Relaxed structures from a DFT study of these cases:
- H2 adsorbed on a full inhibitor layer of butyl(dimethylamino)dimethylsilane (bound by SiMe2(nBu)(NMe2) + H* → SiC6H15* + C2H7N; 0.7 per nm²) on methylated amorphous SiO2 (a model of SiOCH), with 2.8 Si-CH3 and 1.4 OH per nm²
- the reaction C6H15Si* + H2 → C6H16Si + H* at a full inhibitor layer of butyl(dimethylamino)dimethylsilane (bound by SiMe2(nBu)(NMe2) + H* → SiC6H15* + C2H7N; 0.7 per nm²) on methylated amorphous SiO2 (a model of SiOCH), with 2.8 Si-CH3 and 1.4 OH per nm²

They can include metastable forms and reference structures, such as a clean host or a free molecule. Learned potentials proposed many of the starting structures, and made any amorphous part.

A slab (C10H34O56Si30), relaxed in r2SCAN+rVV10 with the first 34 atoms held:
130
Lattice="12.0481 0 0 -0.1842 12.0409 0 0 0 30" pbc="T T F"
H 6.495 8.504 6
H 1.397 2.37 6.221
H 5.891 4.253 6.189
H 11.44 11.547 6.235
O 0.269 11.591 6.618
O 0.771 2.226 6.933
O 8.161 3.645 7.092
H 10.633 4.226 7.212
Si 6.606 3.958 7.436
Si 6.571 8.685 7.449
Si 0.771 0.764 7.654
O 7.192 10.182 7.744
H 2.94 4.14 7.884
Si 9.444 3.98 8.027
O 5.941 2.668 8.148
O 7.549 7.546 8.092
O 5.076 8.57 8.086
O 2.237 0.405 8.21
O 6.488 5.182 8.481
O 9.145 0.083 8.704
O 11.695 0.874 8.784
O 9.067 5.368 8.81
O 3.884 10.753 8.875
O 9.703 2.679 8.951
Si 7.654 6.183 8.968
Si 7.948 10.878 9.001
Si 3.326 0.06 9.346
Si 10.2 1.178 9.301
Si 4.285 9.267 9.312
O 8.806 9.659 9.647
O 2.968 8.441 9.835
O 6.863 11.426 10.101
O 5.329 9.28 10.562
O 2.308 11.819 10.685
Si 3.012 4.295 9.33
O 3 5.889 9.474
O 4.472 1.165 9.663
Si 5.366 2.516 9.67
O 4.383 3.747 9.989
O 1.801 3.584 10.144
O 7.307 6.462 10.517
Si 2.845 7.025 10.581
O 6.535 2.635 10.81
O 10.32 1.082 10.903
Si 9.203 9.482 11.213
O 1.401 6.802 11.29
O 11.725 3.252 11.535
O 10.681 10.025 11.483
O 4.133 7.031 11.581
Si 1.295 3.309 11.659
O 9.017 7.968 11.721
Si 7.092 11.468 11.714
Si 10.466 2.325 11.931
O 9.042 3.153 11.876
Si 4.968 8.4 11.917
Si 7.576 2.415 12.038
Si 7.672 7.092 11.953
Si 2.005 0.293 12.132
O 7.927 0.85 12.055
O 8.18 10.356 12.097
O 1.968 1.928 12.22
O 0.315 11.832 12.33
O 6.407 7.967 12.516
O 1.677 4.576 12.627
Si 1.152 6.123 12.749
O 5.865 11.264 12.746
Si 11.439 10.602 12.787
O 3.976 9.246 12.868
O 7.993 5.967 13.042
O 0.288 9.353 13.28
O 2.735 11.611 13.258
O 10.772 1.808 13.415
O 11.696 6.125 13.36
O 7.07 2.759 13.541
H 9.22 3.899 13.737
O 1.933 7.162 13.743
O 10.42 11.231 13.897
Si 3.357 10.277 13.958
Si 1.142 8.474 14.344
Si 5.968 11.243 14.412
Si 10.324 0.694 14.504
H 3.096 4.148 14.586
O 9.175 4.286 14.622
Si 8.502 5.777 14.58
H 7.049 9.104 14.715
H 8.274 10.365 14.721
O 8.766 0.984 14.795
H 3.63 1.663 14.792
H 4.81 3.816 14.757
O 6.23 0.723 14.933
Si 7.386 1.855 14.903
Si 11.298 6.486 14.938
O 2.268 9.496 14.884
O 9.71 6.819 14.952
O 4.53 10.717 14.95
C 7.27 10.118 15.052
C 3.848 3.751 15.27
H 1.392 2.47 15.446
O 0.063 7.858 15.38
H 6.24 5.475 15.482
C 3.52 2.317 15.662
H 6.846 7.112 15.741
O 11.164 0.905 15.836
H 11.408 4.18 15.797
C 7.122 6.055 15.756
H 2.021 0.032 15.864
H 3.881 4.407 16.146
H 0.871 5.068 16.074
C 11.829 5.145 16.079
H 7.242 10.129 16.145
C 2.11 2.163 16.217
H 4.241 1.948 16.399
C 7.295 2.752 16.501
H 6.413 3.389 16.563
C 1.796 0.735 16.676
H 8.183 3.347 16.694
H 7.403 5.802 16.779
H 11.741 10.075 16.774
H 1.969 2.86 17.053
H 11.522 5.377 17.102
Si 0.014 0.484 17.157
H 7.206 1.99 17.279
H 2.459 0.448 17.501
C 11.503 10.757 17.594
H 10.443 10.629 17.829
H 11.686 2.68 18.227
C 11.549 1.639 18.526
H 0.029 10.434 18.466
H 10.495 1.5 18.779
H 0.087 1.47 19.432

A slab (C10H36O56Si30), relaxed in r2SCAN+rVV10 with the first 34 atoms held:
132
Lattice="12.0481 0 0 -0.1842 12.0409 0 0 0 30" pbc="T T F"
H 6.495 8.504 6
H 1.397 2.37 6.221
H 5.891 4.253 6.189
H 11.44 11.547 6.235
O 0.269 11.591 6.618
O 0.771 2.226 6.933
O 8.161 3.645 7.092
H 10.633 4.226 7.212
Si 6.606 3.958 7.436
Si 6.571 8.685 7.449
Si 0.771 0.764 7.654
O 7.192 10.182 7.744
H 2.94 4.14 7.884
Si 9.444 3.98 8.027
O 5.941 2.668 8.148
O 7.549 7.546 8.092
O 5.076 8.57 8.086
O 2.237 0.405 8.21
O 6.488 5.182 8.481
O 9.145 0.083 8.704
O 11.695 0.874 8.784
O 9.067 5.368 8.81
O 3.884 10.753 8.875
O 9.703 2.679 8.951
Si 7.654 6.183 8.968
Si 7.948 10.878 9.001
Si 3.326 0.06 9.346
Si 10.2 1.178 9.301
Si 4.285 9.267 9.312
O 8.806 9.659 9.647
O 2.968 8.441 9.835
O 6.863 11.426 10.101
O 5.329 9.28 10.562
O 2.308 11.819 10.685
Si 3.013 4.294 9.33
O 3 5.888 9.473
O 4.473 1.164 9.663
Si 5.367 2.515 9.67
O 4.383 3.746 9.99
O 1.801 3.581 10.141
O 7.307 6.46 10.518
Si 2.844 7.024 10.579
O 6.536 2.63 10.809
O 10.323 1.085 10.904
Si 9.2 9.482 11.214
O 1.399 6.804 11.286
O 11.724 3.254 11.536
O 10.677 10.03 11.489
O 4.131 7.03 11.58
Si 1.294 3.309 11.657
O 9.017 7.967 11.719
Si 7.091 11.468 11.715
Si 10.466 2.327 11.932
O 9.04 3.153 11.879
Si 4.967 8.398 11.915
Si 7.577 2.411 12.038
Si 7.673 7.091 11.953
Si 2.005 0.293 12.131
O 7.934 0.847 12.056
O 8.173 10.35 12.098
O 1.966 1.928 12.218
O 0.316 11.831 12.336
O 6.406 7.964 12.514
O 1.679 4.578 12.62
Si 1.152 6.124 12.744
O 5.862 11.271 12.745
Si 11.434 10.606 12.793
O 3.977 9.246 12.867
O 7.993 5.969 13.045
O 0.277 9.354 13.291
O 2.739 11.611 13.255
O 10.773 1.815 13.42
O 11.698 6.122 13.359
O 7.062 2.752 13.538
O 1.934 7.166 13.735
H 9.207 3.903 13.756
O 10.416 11.241 13.902
Si 3.359 10.277 13.956
Si 1.141 8.474 14.344
Si 5.969 11.24 14.411
Si 10.327 0.705 14.513
H 3.112 4.267 14.551
O 9.149 4.289 14.641
Si 8.497 5.789 14.586
H 7.076 9.106 14.634
H 3.67 1.778 14.684
H 4.829 3.941 14.708
O 8.771 1.006 14.813
H 8.279 10.383 14.756
O 6.24 0.715 14.942
Si 7.381 1.863 14.909
Si 11.301 6.481 14.937
O 9.715 6.821 14.947
O 2.269 9.495 14.88
O 4.531 10.716 14.949
C 7.267 10.102 15.035
C 3.868 3.855 15.221
H 1.419 2.536 15.356
O 0.072 7.848 15.383
H 6.213 5.589 15.474
C 3.551 2.408 15.571
H 2.052 0.105 15.72
O 11.164 0.908 15.849
H 11.426 4.167 15.768
C 7.126 6.107 15.765
H 6.915 7.178 15.78
C 2.143 2.225 16.121
H 3.899 4.485 16.116
H 0.863 5.077 16.105
C 11.821 5.134 16.076
H 7.199 10.054 16.124
H 4.274 2.026 16.3
C 7.255 2.789 16.488
H 6.43 3.5 16.474
C 1.85 0.786 16.555
H 8.175 3.317 16.73
H 11.839 10.097 16.695
H 7.389 5.809 16.781
H 1.993 2.905 16.969
Si 0.098 0.497 17.114
H 11.475 5.343 17.091
H 2.546 0.484 17.349
H 7.049 2.059 17.273
H 8.62 0.022 17.471
C 11.668 10.754 17.55
H 10.644 10.59 17.889
H 8.183 11.808 18.122
H 11.789 2.673 18.232
H 0.293 10.431 18.348
C 11.685 1.626 18.522
H 10.649 1.465 18.828
H 0.274 1.454 19.393

A slab (C10H36O56Si30), relaxed in r2SCAN+rVV10 with the first 34 atoms held:
132
Lattice="12.0481 0 0 -0.1842 12.0409 0 0 0 30" pbc="T T F"
H 6.495 8.504 6
H 1.397 2.37 6.221
H 5.891 4.253 6.189
H 11.44 11.547 6.235
O 0.269 11.591 6.618
O 0.771 2.226 6.933
O 8.161 3.645 7.092
H 10.633 4.226 7.212
Si 6.606 3.958 7.436
Si 6.571 8.685 7.449
Si 0.771 0.764 7.654
O 7.192 10.182 7.744
H 2.94 4.14 7.884
Si 9.444 3.98 8.027
O 5.941 2.668 8.148
O 7.549 7.546 8.092
O 5.076 8.57 8.086
O 2.237 0.405 8.21
O 6.488 5.182 8.481
O 9.145 0.083 8.704
O 11.695 0.874 8.784
O 9.067 5.368 8.81
O 3.884 10.753 8.875
O 9.703 2.679 8.951
Si 7.654 6.183 8.968
Si 7.948 10.878 9.001
Si 3.326 0.06 9.346
Si 10.2 1.178 9.301
Si 4.285 9.267 9.312
O 8.806 9.659 9.647
O 2.968 8.441 9.835
O 6.863 11.426 10.101
O 5.329 9.28 10.562
O 2.308 11.819 10.685
Si 3.013 4.295 9.33
O 3 5.889 9.473
O 4.472 1.165 9.663
Si 5.366 2.516 9.67
O 4.383 3.747 9.989
O 1.801 3.584 10.143
O 7.307 6.461 10.518
Si 2.845 7.025 10.581
O 6.535 2.635 10.811
O 10.32 1.082 10.903
Si 9.203 9.481 11.213
O 1.401 6.804 11.289
O 11.723 3.252 11.534
O 10.683 10.023 11.481
O 4.133 7.031 11.581
Si 1.293 3.309 11.659
O 9.017 7.968 11.72
Si 7.092 11.466 11.715
Si 10.466 2.324 11.93
O 9.041 3.152 11.877
Si 4.968 8.4 11.917
Si 7.576 2.413 12.038
Si 7.673 7.091 11.954
Si 2.005 0.293 12.132
O 7.928 0.849 12.055
O 8.18 10.355 12.097
O 1.967 1.929 12.22
O 0.315 11.831 12.33
O 6.407 7.966 12.516
O 1.674 4.577 12.626
Si 1.15 6.125 12.747
O 5.866 11.263 12.747
Si 11.44 10.601 12.785
O 3.975 9.247 12.868
O 7.994 5.968 13.044
O 0.289 9.352 13.28
O 2.735 11.613 13.259
O 10.773 1.806 13.414
O 11.693 6.131 13.355
O 7.069 2.756 13.542
H 9.217 3.898 13.729
O 1.932 7.162 13.742
O 10.419 11.229 13.894
Si 3.356 10.277 13.957
Si 1.141 8.474 14.344
Si 5.968 11.241 14.413
Si 10.327 0.692 14.502
H 3.112 4.085 14.536
O 9.178 4.282 14.616
Si 8.503 5.772 14.581
H 7.048 9.1 14.713
H 8.274 10.361 14.722
O 8.768 0.983 14.794
H 3.658 1.616 14.845
H 4.824 3.777 14.762
O 6.233 0.721 14.935
Si 7.389 1.853 14.904
Si 11.301 6.484 14.937
O 2.268 9.496 14.884
O 9.711 6.813 14.959
O 4.53 10.716 14.95
C 7.268 10.114 15.052
C 3.85 3.721 15.253
H 1.401 2.431 15.421
O 0.062 7.858 15.38
H 6.238 5.473 15.472
C 3.524 2.299 15.688
H 6.849 7.104 15.75
O 11.17 0.901 15.832
H 11.41 4.177 15.794
C 7.12 6.046 15.757
H 2.03 0.012 15.931
H 0.887 5.052 16.029
H 3.855 4.409 16.104
C 11.846 5.138 16.064
H 7.24 10.124 16.145
C 2.103 2.153 16.217
H 4.231 1.962 16.454
C 7.302 2.752 16.501
H 6.418 3.385 16.569
C 1.787 0.74 16.715
H 8.188 3.352 16.687
H 7.394 5.783 16.779
H 11.729 10.083 16.817
H 1.939 2.876 17.026
H 11.57 5.371 17.095
Si -0.002 0.497 17.173
H 7.222 1.99 17.281
H 2.436 0.483 17.561
C 11.481 10.774 17.625
H 10.418 10.65 17.85
H 11.669 2.708 18.215
C 11.51 1.67 18.516
H -0.004 10.462 18.508
H 10.447 1.548 18.736
H 9.192 4.488 18.937
H 9.418 5.193 18.882
H 0.016 1.502 19.443

A slab (C10H34O56Si30), relaxed in r2SCAN+rVV10 with the first 34 atoms held:
130
Lattice="12.0481 0 0 -0.1842 12.0409 0 0 0 30" pbc="T T F"
H 6.495 8.504 6
H 1.397 2.37 6.221
H 5.891 4.253 6.189
H 11.44 11.547 6.235
O 0.269 11.591 6.618
O 0.771 2.226 6.933
O 8.161 3.645 7.092
H 10.633 4.226 7.212
Si 6.606 3.958 7.436
Si 6.571 8.685 7.449
Si 0.771 0.764 7.654
O 7.192 10.182 7.744
H 2.94 4.14 7.884
Si 9.444 3.98 8.027
O 5.941 2.668 8.148
O 7.549 7.546 8.092
O 5.076 8.57 8.086
O 2.237 0.405 8.21
O 6.488 5.182 8.481
O 9.145 0.083 8.704
O 11.695 0.874 8.784
O 9.067 5.368 8.81
O 3.884 10.753 8.875
O 9.703 2.679 8.951
Si 7.654 6.183 8.968
Si 7.948 10.878 9.001
Si 3.326 0.06 9.346
Si 10.2 1.178 9.301
Si 4.285 9.267 9.312
O 8.806 9.659 9.647
O 2.968 8.441 9.835
O 6.863 11.426 10.101
O 5.329 9.28 10.562
O 2.308 11.819 10.685
Si 3.012 4.295 9.33
O 2.998 5.888 9.476
O 4.473 1.165 9.663
Si 5.367 2.516 9.67
O 4.383 3.747 9.99
O 1.801 3.581 10.142
O 7.305 6.463 10.517
Si 2.844 7.025 10.582
O 6.535 2.634 10.812
O 10.321 1.082 10.903
Si 9.202 9.48 11.213
O 1.4 6.806 11.292
O 11.724 3.253 11.535
O 10.682 10.021 11.48
O 4.131 7.032 11.583
Si 1.294 3.309 11.658
O 9.016 7.968 11.721
Si 7.093 11.467 11.715
Si 10.467 2.324 11.93
O 9.043 3.153 11.879
Si 4.967 8.4 11.917
Si 7.577 2.413 12.039
Si 7.671 7.091 11.953
Si 2.003 0.293 12.132
O 7.93 0.849 12.053
O 8.179 10.354 12.098
O 1.966 1.929 12.222
O 0.314 11.83 12.326
O 6.406 7.965 12.517
O 1.676 4.577 12.625
Si 1.151 6.124 12.749
O 5.866 11.267 12.747
Si 11.441 10.598 12.782
O 3.976 9.249 12.868
O 7.993 5.965 13.04
O 0.292 9.35 13.275
O 2.732 11.614 13.261
O 10.775 1.804 13.413
O 11.694 6.127 13.358
O 7.071 2.754 13.543
H 9.225 3.899 13.728
O 1.933 7.16 13.745
O 10.421 11.225 13.893
Si 3.356 10.279 13.957
Si 1.142 8.474 14.343
Si 5.967 11.244 14.414
Si 10.328 0.688 14.5
H 3.115 4.048 14.53
O 9.179 4.281 14.615
Si 8.503 5.771 14.577
H 7.038 9.1 14.72
H 8.27 10.356 14.717
O 8.77 0.977 14.792
H 4.825 3.755 14.789
O 6.234 0.722 14.94
H 3.665 1.589 14.896
Si 7.393 1.852 14.906
Si 11.298 6.486 14.937
O 2.268 9.495 14.884
O 4.528 10.72 14.95
O 9.708 6.814 14.955
C 7.266 10.114 15.053
C 3.843 3.703 15.266
H 1.4 2.411 15.433
O 0.059 7.861 15.377
H 6.246 5.446 15.479
C 3.52 2.288 15.725
C 7.117 6.043 15.75
H 6.825 7.095 15.718
O 11.172 0.895 15.828
H 11.414 4.18 15.792
H 2.041 -0.001 15.987
H 3.832 4.408 16.104
H 0.877 5.069 16.065
C 11.834 5.145 16.075
H 7.242 10.129 16.146
C 2.094 2.146 16.241
H 4.221 1.969 16.505
C 7.317 2.745 16.507
H 6.435 3.38 16.585
H 8.207 3.34 16.691
C 1.775 0.737 16.754
H 7.399 5.808 16.777
H 11.709 10.079 16.81
H 1.919 2.879 17.039
H 11.53 5.373 17.099
Si 12.027 0.49 17.182
H 7.24 1.978 17.282
H 2.408 0.498 17.618
C 11.462 10.764 17.624
H 10.4 10.635 17.852
H 11.636 2.695 18.23
C 11.467 1.655 18.522
H -0.018 10.448 18.503
H 10.399 1.534 18.719
H 12.003 1.478 19.458

A slab (C4H20O56Si29), relaxed in r2SCAN+rVV10 with the first 34 atoms held:
109
Lattice="12.0481 0 0 -0.1842 12.0409 0 0 0 30" pbc="T T F"
H 6.495 8.504 6
H 1.397 2.37 6.221
H 5.891 4.253 6.189
H 11.44 11.547 6.235
O 0.269 11.591 6.618
O 0.771 2.226 6.933
O 8.161 3.645 7.092
H 10.633 4.226 7.212
Si 6.606 3.958 7.436
Si 6.571 8.685 7.449
Si 0.771 0.764 7.654
O 7.192 10.182 7.744
H 2.94 4.14 7.884
Si 9.444 3.98 8.027
O 5.941 2.668 8.148
O 7.549 7.546 8.092
O 5.076 8.57 8.086
O 2.237 0.405 8.21
O 6.488 5.182 8.481
O 9.145 0.083 8.704
O 11.695 0.874 8.784
O 9.067 5.368 8.81
O 3.884 10.753 8.875
O 9.703 2.679 8.951
Si 7.654 6.183 8.968
Si 7.948 10.878 9.001
Si 3.326 0.06 9.346
Si 10.2 1.178 9.301
Si 4.285 9.267 9.312
O 8.806 9.659 9.647
O 2.968 8.441 9.835
O 6.863 11.426 10.101
O 5.329 9.28 10.562
O 2.308 11.819 10.685
Si 3.015 4.298 9.331
O 3.012 5.893 9.469
O 4.473 1.163 9.661
Si 5.366 2.514 9.669
O 4.384 3.745 9.99
O 1.801 3.598 10.151
O 7.305 6.463 10.516
Si 2.85 7.024 10.58
O 6.537 2.625 10.807
O 10.322 1.086 10.904
Si 9.204 9.48 11.212
O 1.407 6.793 11.289
O 11.727 3.258 11.543
O 10.683 10.024 11.478
O 4.136 7.032 11.582
Si 1.299 3.314 11.667
O 9.018 7.967 11.719
Si 7.093 11.466 11.714
Si 10.465 2.333 11.927
O 9.039 3.156 11.868
Si 4.968 8.402 11.919
Si 7.577 2.413 12.035
Si 7.673 7.091 11.952
Si 2.006 0.293 12.134
O 7.931 0.847 12.07
O 8.18 10.353 12.095
O 1.967 1.928 12.214
O 0.314 11.832 12.332
O 6.408 7.964 12.517
O 1.682 4.575 12.644
O 5.863 11.261 12.741
Si 1.156 6.123 12.751
Si 11.436 10.604 12.783
O 3.975 9.248 12.869
O 8.001 5.96 13.033
O 0.273 9.354 13.29
O 2.737 11.614 13.26
O 10.752 1.818 13.418
O 11.693 6.128 13.35
O 7.071 2.765 13.536
O 1.926 7.169 13.745
H 9.21 3.883 13.754
O 10.395 11.237 13.873
Si 3.352 10.279 13.96
Si 1.133 8.479 14.352
Si 5.963 11.243 14.406
Si 10.315 0.687 14.493
O 9.162 4.277 14.636
Si 8.496 5.772 14.575
H 7.067 9.116 14.702
H 8.28 10.387 14.725
O 6.225 0.726 14.919
O 8.779 1.033 14.855
Si 7.369 1.87 14.905
Si 11.297 6.483 14.929
O 2.265 9.496 14.883
O 4.532 10.711 14.948
O 9.706 6.806 14.956
C 7.275 10.13 15.048
H 6.224 5.468 15.43
O 0.058 7.849 15.384
H 11.473 4.156 15.672
C 7.093 6.057 15.724
H 6.811 7.111 15.689
O 11.251 0.753 15.812
C 11.832 5.116 16.041
H 0.875 5.09 16.096
H 7.241 10.134 16.14
H 11.153 1.509 16.392
C 7.204 2.777 16.49
H 6.287 3.366 16.519
H 8.049 3.426 16.702
H 7.347 5.817 16.757
H 11.454 5.269 17.054
H 7.131 2.022 17.277

A molecule (C6H16Si), relaxed in r2SCAN+rVV10:
23
C6H16Si
Si -1.398 -0.569 1.039
C -1.898 -2.259 1.667
H -1.06 -2.752 2.166
H -2.717 -2.19 2.385
H -2.225 -2.906 0.851
C -0.853 0.515 2.464
H -1.635 0.591 3.222
H -0.616 1.527 2.133
H 0.038 0.104 2.946
C 2.028 1.768 -2.435
C 1.553 0.438 -1.867
C 0.463 0.6 -0.812
C -0.025 -0.728 -0.23
H 2.435 2.406 -1.647
H 1.203 2.311 -2.903
H 2.806 1.631 -3.188
H 2.398 -0.102 -1.426
H 1.175 -0.198 -2.675
H -0.381 1.143 -1.253
H 0.843 1.24 -0.008
H -0.376 -1.379 -1.041
H 0.816 -1.26 0.233
H -2.575 0.07 0.379
